Relaxed structures: P-3m1 Ge2As2Te5(0001) on Fm-3m SrO(100)

7 cells of Ge2As2Te5(0001) on 8 of SrO(100), with [1-100] along [011]; the film is strained by +2.3% and +1.2% in the plane and −1.4% along its normal. The learned potential PET-MAD placed the film on the substrate, for up to three pairs of terminations. DFT then relaxed up to 6 Å on each side of the interface, with the rest of the substrate held and the rest of the film rigid, and the same atoms of each slab alone.

The interface (28 As, 28 Ge, 56 O, 56 Sr and 70 Te atoms), relaxed in r2SCAN+rVV10:
238
Lattice="-7.2816 0 0 -3.6408 -14.5632 0 0 0 64" pbc="T T F"
Sr -7.282 -10.922 7.495
Sr -3.641 -10.922 7.495
Sr -7.282 -7.282 7.495
Sr -3.641 -7.282 7.495
Sr -7.282 -3.641 7.495
Sr -3.641 -3.641 7.495
Sr -3.641 0 7.495
Sr 0 0 7.495
O -9.103 -12.747 7.566
O -5.462 -12.747 7.566
O -9.103 -9.106 7.566
O -5.462 -9.106 7.566
O -5.462 -5.466 7.566
O -1.821 -5.466 7.566
O -5.462 -1.825 7.566
O -1.821 -1.825 7.566
Sr -9.102 -12.741 10.045
Sr -5.461 -12.741 10.045
O -7.283 -10.921 10.046
O -3.642 -10.921 10.046
Sr -9.102 -9.1 10.045
Sr -5.461 -9.1 10.045
O -7.283 -7.28 10.046
O -3.642 -7.28 10.046
Sr -5.461 -5.46 10.045
Sr -1.82 -5.46 10.045
O -7.283 -3.639 10.046
O -3.642 -3.639 10.046
Sr -5.461 -1.819 10.045
Sr -1.82 -1.819 10.045
O -3.642 0.001 10.046
O -0.001 0.001 10.046
O -9.102 -12.743 12.626
O -5.461 -12.743 12.626
Sr -7.282 -10.922 12.626
Sr -3.641 -10.922 12.626
O -9.102 -9.102 12.626
O -5.461 -9.102 12.626
Sr -7.282 -7.282 12.626
Sr -3.641 -7.282 12.626
O -5.461 -5.461 12.626
O -1.82 -5.461 12.626
Sr -7.282 -3.641 12.626
Sr -3.641 -3.641 12.626
O -5.461 -1.82 12.626
O -1.82 -1.82 12.626
Sr -3.641 0 12.626
Sr 0 0 12.626
Sr -9.102 -12.743 15.201
Sr -5.461 -12.743 15.201
O -7.282 -10.922 15.201
O -3.641 -10.922 15.201
Sr -9.102 -9.102 15.201
Sr -5.461 -9.102 15.201
O -7.282 -7.282 15.201
O -3.641 -7.282 15.201
Sr -5.461 -5.461 15.201
Sr -1.82 -5.461 15.201
O -7.282 -3.641 15.201
O -3.641 -3.641 15.201
Sr -5.461 -1.82 15.201
Sr -1.82 -1.82 15.201
O -3.641 0 15.201
O 0 0 15.201
O -9.102 -12.743 17.775
O -5.461 -12.743 17.775
Sr -7.282 -10.922 17.775
Sr -3.641 -10.922 17.775
O -9.102 -9.102 17.775
O -5.461 -9.102 17.775
Sr -7.282 -7.282 17.775
Sr -3.641 -7.282 17.775
O -5.461 -5.461 17.775
O -1.82 -5.461 17.775
Sr -7.282 -3.641 17.775
Sr -3.641 -3.641 17.775
O -5.461 -1.82 17.775
O -1.82 -1.82 17.775
Sr -3.641 0 17.775
Sr 0 0 17.775
Sr -9.089 -12.742 20.348
Sr -5.46 -12.742 20.346
Sr -9.089 -9.102 20.348
Sr -5.461 -9.102 20.346
Sr -5.457 -5.462 20.346
Sr -1.81 -5.461 20.346
Sr -5.452 -1.82 20.346
Sr -1.816 -1.819 20.346
O -10.915 -14.561 20.363
O -7.278 -10.923 20.379
O -3.633 -10.922 20.361
O -7.277 -7.28 20.374
O -3.634 -7.283 20.365
O -7.275 -3.639 20.367
O -3.635 -3.643 20.37
O -3.637 -0.001 20.376
O -9.096 -12.742 22.838
O -5.457 -12.742 22.821
O -9.095 -9.102 22.838
O -5.457 -9.104 22.823
O -5.457 -5.463 22.827
O -1.814 -5.46 22.829
O -5.456 -1.82 22.832
O -1.815 -1.818 22.825
Sr -10.909 -14.55 22.889
Sr -7.263 -10.924 22.936
Sr -3.629 -10.922 22.882
Sr -7.264 -7.269 22.926
Sr -3.628 -7.293 22.889
Sr -3.625 -3.658 22.905
Sr -7.266 -3.622 22.905
Sr -3.623 -0.014 22.925
Te -7.845 -12.957 26.173
Te -7.847 -8.8 26.177
Te -7.864 -4.653 26.224
Te -4.217 -2.562 26.22
Te -4.26 -10.892 26.287
Te -4.24 -6.724 26.268
Te -0.613 -0.498 26.269
As -5.648 -13.042 27.757
As -9.296 -10.963 27.758
As -5.644 -8.822 27.756
As -2 -6.851 27.76
As -5.636 -4.634 27.754
As -1.996 -2.689 27.757
As -5.652 -0.499 27.755
Te -10.263 -12.96 29.576
Te -6.632 -10.877 29.613
Te -2.983 -8.814 29.583
Te -6.627 -6.708 29.604
Te -2.988 -4.655 29.6
Te -6.623 -2.546 29.585
Te -2.992 -0.486 29.611
Ge -8.019 -13.007 31.291
Ge -4.378 -10.927 31.291
Ge -8.019 -8.846 31.291
Ge -4.378 -6.766 31.291
Ge -8.019 -4.685 31.291
Ge -4.378 -2.605 31.291
Ge -0.737 -0.524 31.291
Te -5.414 -12.958 33.045
Te -9.055 -10.878 33.045
Te -5.414 -8.797 33.045
Te -1.774 -6.717 33.045
Te -5.414 -4.637 33.045
Te -1.774 -2.556 33.045
Te -5.414 -0.476 33.045
Ge -10.455 -13.001 34.806
Ge -6.814 -10.921 34.806
Ge -3.173 -8.84 34.806
Ge -6.814 -6.76 34.806
Ge -3.173 -4.679 34.806
Ge -6.814 -2.599 34.806
Ge -3.173 -0.518 34.806
Te -7.866 -12.959 36.47
Te -4.225 -10.878 36.47
Te -7.866 -8.798 36.47
Te -4.225 -6.717 36.47
Te -7.866 -4.637 36.47
Te -4.225 -2.556 36.47
Te -0.585 -0.476 36.47
As -5.659 -12.991 38.341
As -9.3 -10.911 38.341
As -5.659 -8.83 38.341
As -2.018 -6.75 38.341
As -5.659 -4.669 38.341
As -2.018 -2.589 38.341
As -5.659 -0.508 38.341
Te -10.345 -12.96 39.854
Te -6.704 -10.88 39.854
Te -3.063 -8.799 39.854
Te -6.704 -6.719 39.854
Te -3.063 -4.638 39.854
Te -6.704 -2.558 39.854
Te -3.063 -0.478 39.854
Te -7.874 -12.985 42.918
Te -4.234 -10.905 42.918
Te -7.874 -8.824 42.918
Te -4.234 -6.744 42.918
Te -7.874 -4.663 42.918
Te -4.234 -2.583 42.918
Te -0.593 -0.502 42.918
As -5.59 -13.037 44.419
As -9.231 -10.957 44.419
As -5.59 -8.876 44.419
As -1.95 -6.796 44.419
As -5.59 -4.715 44.419
As -1.95 -2.635 44.419
As -5.59 -0.555 44.419
Te -10.274 -12.964 46.265
Te -6.633 -10.883 46.265
Te -2.992 -8.803 46.265
Te -6.633 -6.723 46.265
Te -2.992 -4.642 46.265
Te -6.633 -2.562 46.265
Te -2.992 -0.481 46.265
Ge -8.019 -13.007 47.947
Ge -4.378 -10.927 47.947
Ge -8.019 -8.846 47.947
Ge -4.378 -6.766 47.947
Ge -8.019 -4.685 47.947
Ge -4.378 -2.605 47.947
Ge -0.737 -0.524 47.947
Te -5.414 -12.958 49.701
Te -9.055 -10.878 49.701
Te -5.414 -8.797 49.701
Te -1.774 -6.717 49.701
Te -5.414 -4.637 49.701
Te -1.774 -2.556 49.701
Te -5.414 -0.476 49.701
Ge -10.455 -13.001 51.462
Ge -6.814 -10.921 51.462
Ge -3.173 -8.84 51.462
Ge -6.814 -6.76 51.462
Ge -3.173 -4.679 51.462
Ge -6.814 -2.599 51.462
Ge -3.173 -0.518 51.462
Te -7.872 -12.961 53.125
Te -4.231 -10.88 53.125
Te -7.872 -8.8 53.125
Te -4.231 -6.719 53.125
Te -7.872 -4.639 53.125
Te -4.231 -2.558 53.125
Te -0.59 -0.478 53.125
As -5.679 -12.982 54.953
As -9.32 -10.901 54.953
As -5.679 -8.821 54.953
As -2.038 -6.74 54.953
As -5.679 -4.66 54.953
As -2.038 -2.58 54.953
As -5.679 -0.499 54.953
Te -10.325 -12.954 56.486
Te -6.684 -10.873 56.486
Te -3.043 -8.793 56.486
Te -6.684 -6.712 56.486
Te -3.043 -4.632 56.486
Te -6.684 -2.551 56.486
Te -3.043 -0.471 56.486

The strained slab of P-3m1 Ge2As2Te5(0001) alone (28 As, 28 Ge and 70 Te atoms), relaxed in r2SCAN+rVV10:
126
Lattice="-7.2816 0 0 -3.6408 -14.5632 0 0 0 44.8" pbc="T T F"
Te -7.836 -12.967 7.269
Te -4.195 -10.886 7.269
Te -7.836 -8.806 7.269
Te -4.195 -6.725 7.269
Te -7.836 -4.645 7.269
Te -4.195 -2.564 7.269
Te -0.554 -0.484 7.269
As -5.604 -13.038 8.777
As -9.245 -10.957 8.777
As -5.604 -8.877 8.777
As -1.963 -6.796 8.777
As -5.604 -4.716 8.777
As -1.963 -2.635 8.777
As -5.604 -0.555 8.777
Te -10.265 -12.957 10.626
Te -6.624 -10.876 10.626
Te -2.983 -8.796 10.626
Te -6.624 -6.715 10.626
Te -2.983 -4.635 10.626
Te -6.624 -2.554 10.626
Te -2.983 -0.474 10.626
Ge -8.017 -13.001 12.311
Ge -4.376 -10.92 12.311
Ge -8.017 -8.84 12.311
Ge -4.376 -6.759 12.311
Ge -8.017 -4.679 12.311
Ge -4.376 -2.598 12.311
Ge -0.735 -0.518 12.311
Te -5.412 -12.952 14.065
Te -9.053 -10.871 14.065
Te -5.412 -8.791 14.065
Te -1.771 -6.71 14.065
Te -5.412 -4.63 14.065
Te -1.771 -2.549 14.065
Te -5.412 -0.469 14.065
Ge -10.452 -12.995 15.826
Ge -6.811 -10.914 15.826
Ge -3.171 -8.834 15.826
Ge -6.811 -6.753 15.826
Ge -3.171 -4.673 15.826
Ge -6.811 -2.592 15.826
Ge -3.171 -0.512 15.826
Te -7.864 -12.952 17.49
Te -4.223 -10.872 17.49
Te -7.864 -8.791 17.49
Te -4.223 -6.711 17.49
Te -7.864 -4.63 17.49
Te -4.223 -2.55 17.49
Te -0.582 -0.469 17.49
As -5.657 -12.984 19.361
As -9.297 -10.904 19.361
As -5.657 -8.823 19.361
As -2.016 -6.743 19.361
As -5.657 -4.663 19.361
As -2.016 -2.582 19.361
As -5.657 -0.502 19.361
Te -10.342 -12.954 20.874
Te -6.702 -10.873 20.874
Te -3.061 -8.793 20.874
Te -6.702 -6.712 20.874
Te -3.061 -4.632 20.874
Te -6.702 -2.551 20.874
Te -3.061 -0.471 20.874
Te -7.872 -12.979 23.938
Te -4.231 -10.898 23.938
Te -7.872 -8.818 23.938
Te -4.231 -6.737 23.938
Te -7.872 -4.657 23.938
Te -4.231 -2.576 23.938
Te -0.59 -0.496 23.938
As -5.588 -13.031 25.439
As -9.229 -10.95 25.439
As -5.588 -8.87 25.439
As -1.947 -6.789 25.439
As -5.588 -4.709 25.439
As -1.947 -2.628 25.439
As -5.588 -0.548 25.439
Te -10.271 -12.957 27.285
Te -6.631 -10.877 27.285
Te -2.99 -8.796 27.285
Te -6.631 -6.716 27.285
Te -2.99 -4.635 27.285
Te -6.631 -2.555 27.285
Te -2.99 -0.475 27.285
Ge -8.017 -13.001 28.967
Ge -4.376 -10.92 28.967
Ge -8.017 -8.84 28.967
Ge -4.376 -6.759 28.967
Ge -8.017 -4.679 28.967
Ge -4.376 -2.598 28.967
Ge -0.735 -0.518 28.967
Te -5.412 -12.952 30.721
Te -9.053 -10.871 30.721
Te -5.412 -8.791 30.721
Te -1.771 -6.71 30.721
Te -5.412 -4.63 30.721
Te -1.771 -2.549 30.721
Te -5.412 -0.469 30.721
Ge -10.452 -12.995 32.482
Ge -6.811 -10.914 32.482
Ge -3.171 -8.834 32.482
Ge -6.811 -6.753 32.482
Ge -3.171 -4.673 32.482
Ge -6.811 -2.592 32.482
Ge -3.171 -0.512 32.482
Te -7.869 -12.954 34.145
Te -4.228 -10.873 34.145
Te -7.869 -8.793 34.145
Te -4.228 -6.713 34.145
Te -7.869 -4.632 34.145
Te -4.228 -2.552 34.145
Te -0.587 -0.471 34.145
As -5.677 -12.975 35.974
As -9.317 -10.895 35.974
As -5.677 -8.814 35.974
As -2.036 -6.734 35.974
As -5.677 -4.653 35.974
As -2.036 -2.573 35.974
As -5.677 -0.492 35.974
Te -10.322 -12.947 37.507
Te -6.681 -10.867 37.507
Te -3.04 -8.786 37.507
Te -6.681 -6.706 37.507
Te -3.04 -4.625 37.507
Te -6.681 -2.545 37.507
Te -3.04 -0.464 37.507
